Relaxed surfaces of Cu6Sn5 (C2/m)

Miller indices refer to the conventional cell with roughly a = 21.4 Å, b = 4.2 Å, c = 8.9 Å, beta = 104.9°. A slab's termination, or an adsorbate's site, needn't be the most stable one. Unless it was free, the lattice is the bulk crystal's, which may come from another functional.

A (313) slab (48 Cu and 40 Sn atoms), relaxed in r2SCAN:
88
Lattice="12.5058 0 0 -4.3754 14.8418 0 0 0 21.0963" pbc="T T F"
Sn 10.643 4.701 6.996
Sn 1.766 4.302 7.261
Sn 5.9 6.988 7.332
Sn 2.201 7.582 7.262
Sn 6.539 10.753 7.322
Sn 1.308 13.396 7.276
Sn 9.898 1.111 7.418
Sn 6.517 1.648 7.437
Sn -2.523 10.072 7.398
Cu -0.401 2.665 7.472
Cu 4.075 3.027 7.501
Cu 6.16 4.34 7.515
Cu 8.273 5.771 7.512
Cu -2.073 7.338 7.474
Cu -0.093 8.886 7.475
Cu 4.405 9.129 7.465
Cu 1.88 1.603 7.625
Cu 6.072 13.35 7.64
Sn -1.933 13.729 7.556
Cu 12.428 0.125 7.674
Cu 2.067 10.271 7.728
Cu 4.082 11.725 7.802
Sn 8.5 7.785 9.131
Sn 3.848 1.156 9.243
Cu -0.146 4.496 9.312
Cu 1.973 5.965 9.415
Cu 4.032 7.37 9.415
Cu 6.129 8.845 9.43
Sn 0.055 10.595 9.442
Cu 10.345 2.995 9.495
Sn 7.853 4.052 9.462
Sn 4.387 4.739 9.477
Cu 10.032 5.59 9.483
Sn -0.348 7.214 9.48
Cu 8.246 10.385 9.458
Cu -2.253 11.861 9.503
Cu 2.196 12.192 9.496
Sn 7.873 13.093 9.529
Cu 8.294 1.481 9.563
Sn 4.352 13.735 9.568
Cu 1.869 14.821 9.643
Cu -0.163 13.322 9.668
Sn 0.264 1.78 9.837
Sn 3.712 9.953 9.859
Sn 6.367 10.811 11.237
Sn 1.684 4.142 11.259
Cu 10.241 7.441 11.428
Cu 6.16 4.44 11.533
Cu 8.209 5.942 11.453
Sn 5.726 7.029 11.528
Cu 4.422 0.332 11.613
Sn 10.066 1.183 11.62
Sn 6.601 1.87 11.635
Cu 4.108 2.927 11.601
Sn 2.206 7.67 11.567
Cu 7.882 8.571 11.601
Cu -0.175 8.902 11.593
Cu 1.832 10.379 11.638
Sn -2.079 13.549 11.617
Sn -2.482 10.169 11.654
Cu 3.949 11.918 11.666
Cu 6.046 13.393 11.681
Cu 8.105 14.799 11.681
Cu 2.094 1.425 11.784
Sn 10.606 4.766 11.853
Sn 1.578 12.978 11.965
Cu 5.996 9.038 13.295
Cu 2.025 5.797 13.422
Cu 8.011 10.492 13.368
Cu 0.068 4.318 13.471
Sn -0.494 7.034 13.54
Cu 4.006 7.414 13.456
Cu 6.18 0.151 13.584
Cu 8.293 1.581 13.581
Cu 10.379 2.895 13.595
Cu 2.349 3.257 13.624
Cu 5.674 11.635 13.631
Cu -2.335 11.878 13.621
Cu -0.355 13.425 13.622
Sn 7.936 4.274 13.659
Sn 4.556 4.811 13.678
Sn 0.095 10.691 13.698
Sn 0.182 1.619 13.836
Sn 8.77 7.367 13.821
Sn 3.539 10.011 13.775
Sn 7.877 13.182 13.835
Sn 4.178 13.776 13.764
Sn 3.811 1.221 14.101

A (313) slab with H added as an adsorbate (48 Cu, 1 H and 40 Sn atoms), relaxed in r2SCAN with the first 44 atoms held:
89
Lattice="12.5058 0 0 -4.3754 14.8418 0 0 0 21.0963" pbc="T T F"
Sn 10.643 4.701 5.746
Sn 1.766 4.302 6.011
Sn 2.201 7.582 6.012
Sn 1.308 13.396 6.026
Sn 5.9 6.988 6.082
Sn -2.523 10.072 6.148
Sn 6.539 10.753 6.072
Sn 9.898 1.111 6.168
Sn 6.517 1.648 6.187
Cu -0.401 2.665 6.222
Cu -2.073 7.338 6.224
Cu -0.093 8.886 6.225
Cu 4.405 9.129 6.215
Cu 4.075 3.027 6.251
Cu 6.16 4.34 6.265
Cu 8.273 5.771 6.262
Sn -1.933 13.729 6.306
Cu 12.428 0.125 6.424
Cu 1.88 1.603 6.375
Cu 6.072 13.35 6.39
Cu 2.067 10.271 6.478
Cu 4.082 11.725 6.552
Sn 8.5 7.785 7.881
Sn 3.848 1.156 7.993
Cu -0.146 4.496 8.062
Cu 10.345 2.995 8.245
Sn 7.853 4.052 8.212
Sn 4.387 4.739 8.227
Cu 10.032 5.59 8.233
Cu 1.973 5.965 8.165
Sn -0.348 7.214 8.23
Cu 4.032 7.37 8.165
Cu 6.129 8.845 8.18
Cu 8.246 10.385 8.208
Sn 0.055 10.595 8.192
Cu 2.196 12.192 8.246
Cu 8.294 1.481 8.313
Cu -2.253 11.861 8.253
Sn 7.873 13.093 8.279
Sn 4.352 13.735 8.318
Cu -0.163 13.322 8.418
Cu 1.869 14.821 8.393
Sn 0.264 1.78 8.587
Sn 3.712 9.953 8.609
Sn 6.371 10.82 9.939
Sn 1.692 4.147 10.001
Cu 8.209 5.945 10.18
Cu 10.236 7.435 10.167
Cu 4.109 2.944 10.35
Cu 6.152 4.46 10.283
Sn 5.725 7.059 10.301
Sn 2.194 7.672 10.308
Cu 7.871 8.593 10.331
Cu -0.19 8.905 10.345
Cu 1.809 10.394 10.338
Cu 4.412 0.333 10.366
Sn 10.068 1.163 10.362
Sn 6.583 1.879 10.37
Sn -2.499 10.171 10.415
Sn -2.088 13.551 10.359
Cu 8.108 14.816 10.41
Cu 2.097 1.435 10.534
Cu 3.968 11.884 10.465
Cu 6.054 13.371 10.487
Sn 10.615 4.754 10.584
Sn 1.6 12.996 10.702
Cu 6.022 9.02 12.138
Cu 0.071 4.325 12.219
Cu 2.029 5.804 12.163
Cu 3.997 7.432 12.216
Cu 8.026 10.477 12.191
Cu 6.176 0.157 12.331
Cu 8.284 1.581 12.317
Cu 10.379 2.892 12.331
Sn -0.5 7.028 12.28
Cu 2.361 3.269 12.369
Sn 7.922 4.269 12.392
Cu 5.693 11.62 12.434
Cu -2.314 11.881 12.375
Cu -0.35 13.423 12.353
Sn 4.562 4.824 12.453
Sn 8.773 7.371 12.55
Sn 3.426 9.998 12.502
Sn 0.129 10.7 12.454
Sn 4.17 13.768 12.526
Sn 0.196 1.64 12.579
Sn 7.943 13.254 12.578
Sn 3.8 1.216 12.857
H 6.58 10.332 13.129

A (313) slab with H added as an adsorbate (48 Cu, 1 H and 40 Sn atoms), relaxed in r2SCAN with the first 44 atoms held:
89
Lattice="12.5058 0 0 -4.3754 14.8418 0 0 0 21.0963" pbc="T T F"
Sn 10.643 4.701 5.746
Sn 1.766 4.302 6.011
Sn 2.201 7.582 6.012
Sn 1.308 13.396 6.026
Sn 5.9 6.988 6.082
Sn -2.523 10.072 6.148
Sn 6.539 10.753 6.072
Sn 9.898 1.111 6.168
Sn 6.517 1.648 6.187
Cu -0.401 2.665 6.222
Cu -2.073 7.338 6.224
Cu -0.093 8.886 6.225
Cu 4.405 9.129 6.215
Cu 4.075 3.027 6.251
Cu 6.16 4.34 6.265
Cu 8.273 5.771 6.262
Sn -1.933 13.729 6.306
Cu 12.428 0.125 6.424
Cu 1.88 1.603 6.375
Cu 6.072 13.35 6.39
Cu 2.067 10.271 6.478
Cu 4.082 11.725 6.552
Sn 8.5 7.785 7.881
Sn 3.848 1.156 7.993
Cu -0.146 4.496 8.062
Cu 10.345 2.995 8.245
Sn 7.853 4.052 8.212
Sn 4.387 4.739 8.227
Cu 10.032 5.59 8.233
Cu 1.973 5.965 8.165
Sn -0.348 7.214 8.23
Cu 4.032 7.37 8.165
Cu 6.129 8.845 8.18
Cu 8.246 10.385 8.208
Sn 0.055 10.595 8.192
Cu 2.196 12.192 8.246
Cu 8.294 1.481 8.313
Cu -2.253 11.861 8.253
Sn 7.873 13.093 8.279
Sn 4.352 13.735 8.318
Cu -0.163 13.322 8.418
Cu 1.869 14.821 8.393
Sn 0.264 1.78 8.587
Sn 3.712 9.953 8.609
Sn 1.683 4.138 10
Sn 6.36 10.829 9.973
Cu 8.214 5.952 10.188
Cu 10.238 7.457 10.184
Cu 4.099 2.939 10.323
Cu 6.155 4.451 10.27
Sn 5.745 7.042 10.272
Sn 2.202 7.661 10.31
Cu -0.175 8.894 10.311
Sn -2.111 13.555 10.256
Cu 4.396 0.316 10.382
Sn 10.071 1.198 10.365
Sn 6.579 1.873 10.361
Cu 7.909 8.612 10.355
Sn -2.452 10.221 10.449
Cu 1.841 10.363 10.357
Cu 3.921 11.928 10.41
Cu 6.022 13.404 10.419
Cu 8.098 14.805 10.456
Cu 2.087 1.421 10.578
Sn 10.607 4.776 10.597
Sn 1.52 12.945 10.738
Cu 6.013 9.045 12.043
Cu 8.005 10.549 12.115
Cu 0.054 4.344 12.221
Cu 2.029 5.796 12.159
Cu 4.016 7.404 12.198
Cu 6.181 0.14 12.318
Cu 8.276 1.595 12.317
Cu 10.358 2.914 12.348
Sn -0.496 7.063 12.298
Cu 2.32 3.268 12.376
Sn 7.904 4.278 12.397
Sn 4.567 4.81 12.437
Cu 5.617 11.615 12.374
Cu -2.339 11.962 12.425
Cu -0.395 13.491 12.408
Sn 3.515 9.975 12.518
Sn 0.159 10.583 12.462
Sn 4.168 13.791 12.488
Sn 0.162 1.646 12.596
Sn 8.774 7.364 12.572
Sn 7.778 13.204 12.594
Sn 3.922 1.354 12.85
H -1.696 13.184 13.313

A (313) slab with H added as an adsorbate (48 Cu, 1 H and 40 Sn atoms), relaxed in r2SCAN with the first 44 atoms held:
89
Lattice="12.5058 0 0 -4.3754 14.8418 0 0 0 21.0963" pbc="T T F"
Sn 10.643 4.701 5.746
Sn 1.766 4.302 6.011
Sn 2.201 7.582 6.012
Sn 1.308 13.396 6.026
Sn 5.9 6.988 6.082
Sn -2.523 10.072 6.148
Sn 6.539 10.753 6.072
Sn 9.898 1.111 6.168
Sn 6.517 1.648 6.187
Cu -0.401 2.665 6.222
Cu -2.073 7.338 6.224
Cu -0.093 8.886 6.225
Cu 4.405 9.129 6.215
Cu 4.075 3.027 6.251
Cu 6.16 4.34 6.265
Cu 8.273 5.771 6.262
Sn -1.933 13.729 6.306
Cu 12.428 0.125 6.424
Cu 1.88 1.603 6.375
Cu 6.072 13.35 6.39
Cu 2.067 10.271 6.478
Cu 4.082 11.725 6.552
Sn 8.5 7.785 7.881
Sn 3.848 1.156 7.993
Cu -0.146 4.496 8.062
Cu 10.345 2.995 8.245
Sn 7.853 4.052 8.212
Sn 4.387 4.739 8.227
Cu 10.032 5.59 8.233
Cu 1.973 5.965 8.165
Sn -0.348 7.214 8.23
Cu 4.032 7.37 8.165
Cu 6.129 8.845 8.18
Cu 8.246 10.385 8.208
Sn 0.055 10.595 8.192
Cu 2.196 12.192 8.246
Cu 8.294 1.481 8.313
Cu -2.253 11.861 8.253
Sn 7.873 13.093 8.279
Sn 4.352 13.735 8.318
Cu -0.163 13.322 8.418
Cu 1.869 14.821 8.393
Sn 0.264 1.78 8.587
Sn 3.712 9.953 8.609
Sn 1.691 4.134 10.007
Sn 6.36 10.82 9.971
Cu 8.209 5.937 10.186
Cu 10.241 7.429 10.165
Sn 6.596 1.872 10.342
Cu 4.102 2.942 10.3
Cu 6.154 4.439 10.283
Sn 5.721 7.026 10.282
Sn 2.196 7.668 10.306
Cu -0.181 8.904 10.34
Sn -2.087 13.539 10.299
Cu 4.408 0.348 10.392
Sn 10.079 1.188 10.357
Cu 7.881 8.566 10.368
Sn -2.488 10.16 10.387
Cu 1.823 10.384 10.361
Cu 3.922 11.926 10.407
Cu 6.037 13.396 10.423
Cu 8.111 14.8 10.443
Cu 2.108 1.416 10.551
Sn 10.613 4.751 10.587
Sn 1.536 12.982 10.72
Cu 5.969 9.055 12.032
Cu 7.993 10.508 12.103
Cu 0.069 4.314 12.215
Cu 2.019 5.782 12.154
Cu 3.988 7.437 12.199
Cu 6.205 0.16 12.308
Cu 8.293 1.6 12.313
Cu 10.385 2.895 12.346
Sn -0.492 7.026 12.281
Cu -2.352 11.875 12.348
Cu 2.368 3.216 12.375
Sn 7.926 4.272 12.395
Sn 4.546 4.868 12.404
Sn 0.109 10.673 12.449
Cu 5.624 11.624 12.366
Cu -0.396 13.412 12.397
Sn 3.484 10.008 12.518
Sn 4.185 13.799 12.488
Sn 0.191 1.63 12.576
Sn 8.802 7.339 12.57
Sn 7.821 13.175 12.577
Sn 3.898 1.226 12.959
H -1.373 14.241 13.335

A (313) slab with CO added as an adsorbate (1 C, 48 Cu, 1 O and 40 Sn atoms), relaxed in r2SCAN with the first 44 atoms held:
90
Lattice="12.5058 0 0 -4.3754 14.8418 0 0 0 21.0963" pbc="T T F"
Sn 10.643 4.701 5.746
Sn 1.766 4.302 6.011
Sn 2.201 7.582 6.012
Sn 1.308 13.396 6.026
Sn 5.9 6.988 6.082
Sn -2.523 10.072 6.148
Sn 6.539 10.753 6.072
Sn 9.898 1.111 6.168
Sn 6.517 1.648 6.187
Cu -0.401 2.665 6.222
Cu -2.073 7.338 6.224
Cu -0.093 8.886 6.225
Cu 4.405 9.129 6.215
Cu 4.075 3.027 6.251
Cu 6.16 4.34 6.265
Cu 8.273 5.771 6.262
Sn -1.933 13.729 6.306
Cu 12.428 0.125 6.424
Cu 1.88 1.603 6.375
Cu 6.072 13.35 6.39
Cu 2.067 10.271 6.478
Cu 4.082 11.725 6.552
Sn 8.5 7.785 7.881
Sn 3.848 1.156 7.993
Cu -0.146 4.496 8.062
Cu 10.345 2.995 8.245
Sn 7.853 4.052 8.212
Sn 4.387 4.739 8.227
Cu 10.032 5.59 8.233
Cu 1.973 5.965 8.165
Sn -0.348 7.214 8.23
Cu 4.032 7.37 8.165
Cu 6.129 8.845 8.18
Cu 8.246 10.385 8.208
Sn 0.055 10.595 8.192
Cu 2.196 12.192 8.246
Cu 8.294 1.481 8.313
Cu -2.253 11.861 8.253
Sn 7.873 13.093 8.279
Sn 4.352 13.735 8.318
Cu -0.163 13.322 8.418
Cu 1.869 14.821 8.393
Sn 0.264 1.78 8.587
Sn 3.712 9.953 8.609
Sn 1.688 4.137 9.998
Sn 6.36 10.823 9.962
Cu 8.212 5.943 10.19
Cu 10.241 7.45 10.181
Cu 4.097 2.92 10.346
Cu 6.151 4.44 10.274
Sn 5.735 7.031 10.271
Sn 2.202 7.666 10.307
Cu 7.894 8.59 10.343
Cu -0.169 8.906 10.331
Cu 1.846 10.389 10.326
Cu 4.389 0.308 10.362
Sn 10.065 1.2 10.359
Sn 6.573 1.865 10.366
Sn -2.459 10.205 10.439
Cu 3.95 11.919 10.415
Cu 6.025 13.408 10.406
Cu 8.097 14.81 10.401
Sn -2.115 13.481 10.46
Cu 2.084 1.404 10.55
Sn 10.608 4.765 10.593
Sn 1.588 12.998 10.693
Cu 5.997 9.033 12.042
Cu 7.985 10.509 12.096
Cu 0.067 4.329 12.215
Cu 2.03 5.791 12.159
Cu 4.009 7.404 12.197
Cu 6.167 0.155 12.336
Cu 8.272 1.6 12.322
Cu 10.364 2.908 12.344
Sn -0.498 7.048 12.288
Cu 2.353 3.253 12.365
Sn 7.906 4.28 12.403
Sn 4.565 4.805 12.438
Cu 5.647 11.627 12.369
Cu -0.325 13.402 12.378
Sn 3.524 9.99 12.518
Sn 0.257 10.641 12.457
Sn 7.791 13.257 12.549
Sn 4.166 13.796 12.49
Sn 0.174 1.637 12.579
Sn 8.772 7.371 12.566
Cu -2.337 11.846 12.563
Sn 3.802 1.207 12.86
C -2.418 11.506 14.37
O -2.486 11.3 15.488

A (100) slab (12 Cu and 10 Sn atoms), relaxed in r2SCAN:
22
Lattice="4.2173 0 0 0 8.9077 0 0 0 23.4647" pbc="T T F"
Sn 0 3.56 7.124
Sn 0 8.905 7.546
Cu 0 6.251 7.73
Cu 2.109 1.866 7.756
Cu 0 1.916 9.324
Sn 2.109 6.54 9.257
Cu 2.109 0.307 9.68
Cu 0 4.774 9.674
Sn 2.109 3.288 10.055
Sn 0 0.385 11.463
Cu 0 3.223 11.732
Cu 2.109 7.677 11.732
Sn 0 6.061 12.002
Sn 2.109 3.158 13.409
Cu 0 1.672 13.791
Cu 2.109 6.139 13.785
Cu 0 4.53 14.141
Sn 2.109 8.814 14.208
Cu 0 0.195 15.735
Cu 2.109 4.58 15.709
Sn 0 6.449 15.918
Sn 0 2.886 16.341

A (100) slab with H added as an adsorbate (24 Cu, 1 H and 20 Sn atoms), relaxed in r2SCAN with the first 24 atoms held:
45
Lattice="8.4347 0 0 0 8.9077 0 0 0 23.4647" pbc="T T F"
Sn 0 3.56 5.874
Sn 4.217 3.56 5.874
Sn 0 8.905 6.296
Sn 4.217 8.905 6.296
Cu 2.109 1.866 6.506
Cu 6.326 1.866 6.506
Cu 0 6.251 6.48
Cu 4.217 6.251 6.48
Sn 2.109 6.54 8.007
Sn 6.326 6.54 8.007
Cu 0 1.916 8.074
Cu 4.217 1.916 8.074
Cu 2.109 0.307 8.43
Cu 6.326 0.307 8.43
Cu 0 4.774 8.424
Cu 4.217 4.774 8.424
Sn 2.109 3.288 8.805
Sn 6.326 3.288 8.805
Sn 0 0.385 10.213
Sn 4.217 0.385 10.213
Cu 0 3.223 10.482
Cu 4.217 3.223 10.482
Cu 2.109 7.677 10.482
Cu 6.326 7.677 10.482
Sn 4.216 6.08 10.746
Sn 8.43 6.079 10.745
Sn 2.102 3.166 12.138
Sn 6.336 3.17 12.124
Cu 8.431 1.682 12.538
Cu 2.092 6.153 12.515
Cu 4.241 1.703 12.551
Cu 6.321 6.146 12.557
Cu 4.229 4.513 12.882
Cu 8.426 4.537 12.912
Sn 2.119 8.835 12.953
Sn 6.327 8.838 12.967
Cu 0.011 0.191 14.456
Cu 4.217 0.198 14.466
Cu 2.148 4.643 14.452
Cu 6.35 4.602 14.465
Sn 4.172 6.491 14.603
Sn 0.068 6.463 14.678
Sn 4.001 2.803 15.11
Sn 0.174 2.854 15.071
H 5.826 3.555 15.568

A (100) slab with H added as an adsorbate (24 Cu, 1 H and 20 Sn atoms), relaxed in r2SCAN with the first 24 atoms held:
45
Lattice="8.4347 0 0 0 8.9077 0 0 0 23.4647" pbc="T T F"
Sn 0 3.56 5.874
Sn 4.217 3.56 5.874
Sn 0 8.905 6.296
Sn 4.217 8.905 6.296
Cu 2.109 1.866 6.506
Cu 6.326 1.866 6.506
Cu 0 6.251 6.48
Cu 4.217 6.251 6.48
Sn 2.109 6.54 8.007
Sn 6.326 6.54 8.007
Cu 0 1.916 8.074
Cu 4.217 1.916 8.074
Cu 2.109 0.307 8.43
Cu 6.326 0.307 8.43
Cu 0 4.774 8.424
Cu 4.217 4.774 8.424
Sn 2.109 3.288 8.805
Sn 6.326 3.288 8.805
Sn 0 0.385 10.213
Sn 4.217 0.385 10.213
Cu 0 3.223 10.482
Cu 4.217 3.223 10.482
Cu 2.109 7.677 10.482
Cu 6.326 7.677 10.482
Sn 4.222 6.075 10.728
Sn 8.426 6.051 10.774
Sn 2.046 3.182 12.174
Sn 6.422 3.269 12.197
Cu 8.417 1.641 12.51
Cu 4.213 1.729 12.531
Cu 2.189 6.182 12.516
Cu 6.264 6.159 12.513
Cu 4.224 4.505 12.867
Sn 6.274 8.896 12.877
Sn 2.046 8.895 13.009
Cu 0.007 5 13.27
H 1.278 5.923 13.944
Cu 4.185 0.195 14.454
Cu 8.304 0.32 14.535
Cu 6.265 4.542 14.505
Cu 2.201 4.55 14.461
Sn 4.231 6.444 14.735
Sn 0.032 2.912 15.04
Sn 7.331 6.864 15.023
Sn 4.186 2.851 15.107

A (100) slab with CO added as an adsorbate (1 C, 24 Cu, 1 O and 20 Sn atoms), relaxed in r2SCAN with the first 24 atoms held:
46
Lattice="8.4347 0 0 0 8.9077 0 0 0 23.4647" pbc="T T F"
Sn 0 3.56 5.874
Sn 4.217 3.56 5.874
Sn 0 8.905 6.296
Sn 4.217 8.905 6.296
Cu 2.109 1.866 6.506
Cu 6.326 1.866 6.506
Cu 0 6.251 6.48
Cu 4.217 6.251 6.48
Sn 2.109 6.54 8.007
Sn 6.326 6.54 8.007
Cu 0 1.916 8.074
Cu 4.217 1.916 8.074
Cu 2.109 0.307 8.43
Cu 6.326 0.307 8.43
Cu 0 4.774 8.424
Cu 4.217 4.774 8.424
Sn 2.109 3.288 8.805
Sn 6.326 3.288 8.805
Sn 0 0.385 10.213
Sn 4.217 0.385 10.213
Cu 0 3.223 10.482
Cu 4.217 3.223 10.482
Cu 2.109 7.677 10.482
Cu 6.326 7.677 10.482
Sn 0.007 6.072 10.756
Sn 4.21 6.072 10.756
Sn 2.109 3.15 12.182
Sn 6.326 3.223 12.158
Cu 4.233 1.686 12.51
Cu 8.419 1.686 12.51
Cu 6.326 6.13 12.472
Cu 2.109 6.164 12.554
Sn 6.326 8.833 12.938
Cu 0.057 4.536 12.966
Cu 4.161 4.536 12.966
Sn 2.109 8.865 12.954
Cu 4.226 0.201 14.446
Cu 8.426 0.201 14.446
Cu 6.326 4.696 14.479
Cu 2.109 4.758 14.534
Sn 4.378 6.541 14.629
Sn 8.274 6.541 14.629
Sn 4.639 2.729 15.051
Sn 8.013 2.729 15.051
C 2.109 4.569 16.354
O 2.109 4.562 17.496

A (100) slab with CO added as an adsorbate (1 C, 24 Cu, 1 O and 20 Sn atoms), relaxed in r2SCAN with the first 24 atoms held:
46
Lattice="8.4347 0 0 0 8.9077 0 0 0 23.4647" pbc="T T F"
Sn 0 3.56 5.874
Sn 4.217 3.56 5.874
Sn 0 8.905 6.296
Sn 4.217 8.905 6.296
Cu 2.109 1.866 6.506
Cu 6.326 1.866 6.506
Cu 0 6.251 6.48
Cu 4.217 6.251 6.48
Sn 2.109 6.54 8.007
Sn 6.326 6.54 8.007
Cu 0 1.916 8.074
Cu 4.217 1.916 8.074
Cu 2.109 0.307 8.43
Cu 6.326 0.307 8.43
Cu 0 4.774 8.424
Cu 4.217 4.774 8.424
Sn 2.109 3.288 8.805
Sn 6.326 3.288 8.805
Sn 0 0.385 10.213
Sn 4.217 0.385 10.213
Cu 0 3.223 10.482
Cu 4.217 3.223 10.482
Cu 2.109 7.677 10.482
Cu 6.326 7.677 10.482
Sn 4.226 6.096 10.735
Sn 8.426 6.096 10.737
Sn 2.108 3.193 12.16
Sn 6.326 3.152 12.176
Cu 4.218 1.667 12.622
Cu 8.433 1.667 12.623
Cu 2.11 6.19 12.552
Cu 6.327 6.256 12.583
Sn 2.109 8.873 12.723
Cu 4.228 4.575 12.855
Cu 8.425 4.576 12.858
Sn 6.325 8.902 13.144
Cu 2.109 4.648 14.462
Cu 6.327 4.655 14.457
Sn -0.001 6.527 14.618
Sn 4.224 6.529 14.61
Cu 0.434 0.366 14.708
Cu 3.788 0.369 14.711
Sn 4.227 3.049 15.145
Sn 8.428 3.046 15.143
C 2.118 0.348 15.946
O 2.107 0.229 17.097

A (100) slab (24 Cu and 20 Sn atoms), relaxed in r2SCAN with the first 24 atoms held:
44
Lattice="8.4347 0 0 0 8.9077 0 0 0 23.4647" pbc="T T F"
Sn 0 3.56 5.874
Sn 4.217 3.56 5.874
Sn 0 8.905 6.296
Sn 4.217 8.905 6.296
Cu 2.109 1.866 6.506
Cu 6.326 1.866 6.506
Cu 0 6.251 6.48
Cu 4.217 6.251 6.48
Sn 2.109 6.54 8.007
Sn 6.326 6.54 8.007
Cu 0 1.916 8.074
Cu 4.217 1.916 8.074
Cu 2.109 0.307 8.43
Cu 6.326 0.307 8.43
Cu 0 4.774 8.424
Cu 4.217 4.774 8.424
Sn 2.109 3.288 8.805
Sn 6.326 3.288 8.805
Sn 0 0.385 10.213
Sn 4.217 0.385 10.213
Cu 0 3.223 10.482
Cu 4.217 3.223 10.482
Cu 2.109 7.677 10.482
Cu 6.326 7.677 10.482
Sn 4.22 6.081 10.746
Sn 8.432 6.081 10.746
Sn 2.109 3.147 12.156
Sn 6.326 3.143 12.154
Cu 0.001 1.676 12.548
Cu 4.216 1.676 12.548
Cu 2.109 6.149 12.536
Cu 6.326 6.157 12.548
Cu 4.219 4.531 12.87
Cu 8.433 4.531 12.87
Sn 2.109 8.84 12.951
Sn 6.326 8.846 12.951
Cu 0.003 0.174 14.461
Cu 4.214 0.174 14.461
Cu 2.109 4.592 14.454
Cu 6.326 4.579 14.451
Sn 4.224 6.417 14.681
Sn 8.428 6.417 14.681
Sn 0.017 2.892 15.098
Sn 4.201 2.892 15.098

A (110) slab (48 Cu and 40 Sn atoms), relaxed in r2SCAN:
88
Lattice="10.9919 0 0 4.6068 17.2096 0 0 0 22.5467" pbc="T T F"
Sn 3.663 8.193 7.277
Sn 5.994 16.861 7.278
Sn 5.305 11.003 7.438
Sn 2.969 2.556 7.708
Cu 3.06 5.243 7.883
Cu 5.43 13.8 7.875
Sn 5.685 1.137 8.246
Cu 5.327 6.245 8.194
Sn 7.943 9.693 8.215
Cu 7.676 14.873 8.161
Cu 7.683 7.089 8.466
Sn 9.637 13.095 8.542
Sn 7.288 4.492 8.588
Cu 10.067 15.697 8.57
Cu 10.042 8.061 8.738
Cu 10.357 10.606 8.731
Cu 8.167 2.077 8.816
Cu 12.348 16.722 8.79
Cu 10.194 0.3 8.961
Cu 12.48 8.774 8.963
Sn 12.755 11.471 9.045
Sn 14.153 14.815 8.995
Sn 11.827 6.043 9.122
Sn 10.617 3.049 9.193
Cu 3.843 9.763 9.533
Cu 4.189 12.353 9.489
Cu 1.546 1.2 9.591
Cu 5.678 15.641 9.605
Cu 3.353 7.013 9.664
Sn 4.375 4.533 10.03
Sn 6.789 13.166 10.03
Sn 8.155 16.654 10.041
Sn 5.857 8.031 10.085
Cu 6.17 10.631 10.116
Cu 3.908 2.005 10.203
Cu 8.64 11.307 10.518
Cu 6.337 2.732 10.562
Sn 9.012 6.437 10.588
Sn 11.363 14.988 10.761
Sn 8.374 0.756 11.023
Sn 10.657 9.304 10.988
Cu 10.928 12.238 11.014
Cu 8.619 3.662 11.102
Cu 13.265 13.178 11.153
Cu 10.899 4.681 11.394
Cu 4.553 14.197 11.444
Cu 2.244 5.622 11.532
Sn 4.798 17.104 11.524
Sn 2.515 8.555 11.558
Sn 1.808 2.871 11.786
Cu 4.532 6.552 12.028
Sn 4.16 11.423 11.959
Cu 6.835 15.128 11.984
Cu 9.264 15.854 12.343
Cu 7.002 7.228 12.43
Sn 5.016 1.206 12.505
Sn 6.383 4.693 12.516
Sn 7.315 9.829 12.462
Sn 8.797 13.327 12.516
Cu 7.493 2.219 12.941
Cu 9.819 10.847 12.883
Cu 9.329 8.097 13.013
Cu 11.626 16.66 12.956
Cu 8.983 5.506 13.058
Sn 12.337 11.816 13.425
Sn 13.546 14.81 13.354
Sn 11.408 6.388 13.502
Cu 9.362 0.35 13.585
Sn 10.011 3.044 13.551
Cu 11.683 9.085 13.584
Cu 5.005 15.782 13.731
Cu 0.824 1.137 13.757
Cu 2.815 7.254 13.816
Cu 3.129 9.799 13.809
Cu 3.104 2.162 13.977
Sn 3.534 4.764 14.004
Sn 5.883 13.367 13.959
Cu 5.488 10.77 14.081
Sn 5.228 8.166 14.332
Sn 7.486 16.722 14.301
Cu 5.495 2.986 14.385
Cu 7.844 11.614 14.353
Cu 7.741 4.059 14.672
Cu 10.111 12.616 14.664
Sn 10.202 15.304 14.839
Sn 7.867 6.856 15.109
Sn 7.177 0.998 15.269
Sn 9.508 9.667 15.27
